Relaxed crystal structures

ZrPdSn (F-43m), relaxed in HSE06:
{"group": "F-43m", "cell": {"a": 6.338}, "sites": [["Zr", "4a", 0, 0, 0], ["Pd", "4c", 0.25, 0.25, 0.25], ["Sn", "4b", 0.5, 0.5, 0.5]]}

TiPtGe (F-43m), relaxed in HSE06:
{"group": "F-43m", "cell": {"a": 5.929}, "sites": [["Ti", "4a", 0, 0, 0], ["Pt", "4c", 0.25, 0.25, 0.25], ["Ge", "4b", 0.5, 0.5, 0.5]]}

ZrPtSn (F-43m), relaxed in HSE06:
{"group": "F-43m", "cell": {"a": 6.357}, "sites": [["Zr", "4a", 0, 0, 0], ["Pt", "4c", 0.25, 0.25, 0.25], ["Sn", "4b", 0.5, 0.5, 0.5]]}

TiPdGe (F-43m), relaxed in HSE06:
{"group": "F-43m", "cell": {"a": 5.899}, "sites": [["Ti", "4a", 0, 0, 0], ["Pd", "4c", 0.25, 0.25, 0.25], ["Ge", "4b", 0.5, 0.5, 0.5]]}

ZrPdGe (F-43m), relaxed in HSE06:
{"group": "F-43m", "cell": {"a": 6.116}, "sites": [["Zr", "4a", 0, 0, 0], ["Pd", "4c", 0.25, 0.25, 0.25], ["Ge", "4b", 0.5, 0.5, 0.5]]}

TiPdSn (F-43m), relaxed in HSE06:
{"group": "F-43m", "cell": {"a": 6.147}, "sites": [["Ti", "4a", 0, 0, 0], ["Pd", "4c", 0.25, 0.25, 0.25], ["Sn", "4b", 0.5, 0.5, 0.5]]}

TiPtSn (F-43m), relaxed in HSE06:
{"group": "F-43m", "cell": {"a": 6.167}, "sites": [["Ti", "4a", 0, 0, 0], ["Pt", "4c", 0.25, 0.25, 0.25], ["Sn", "4b", 0.5, 0.5, 0.5]]}

ZrPtGe (F-43m), relaxed in HSE06:
{"group": "F-43m", "cell": {"a": 6.151}, "sites": [["Zr", "4a", 0, 0, 0], ["Pt", "4c", 0.25, 0.25, 0.25], ["Ge", "4b", 0.5, 0.5, 0.5]]}

ZrPtGe (Pnma), no spin, relaxed in HSE06:
{"group": "Pnma", "cell": {"a": 6.684, "b": 3.975, "c": 7.674}, "sites": [["Zr", "4c", 0.0272, 0.25, 0.1832], ["Pt", "4c", 0.1435, 0.25, 0.5633], ["Ge", "4c", 0.2534, 0.25, 0.8787]]}
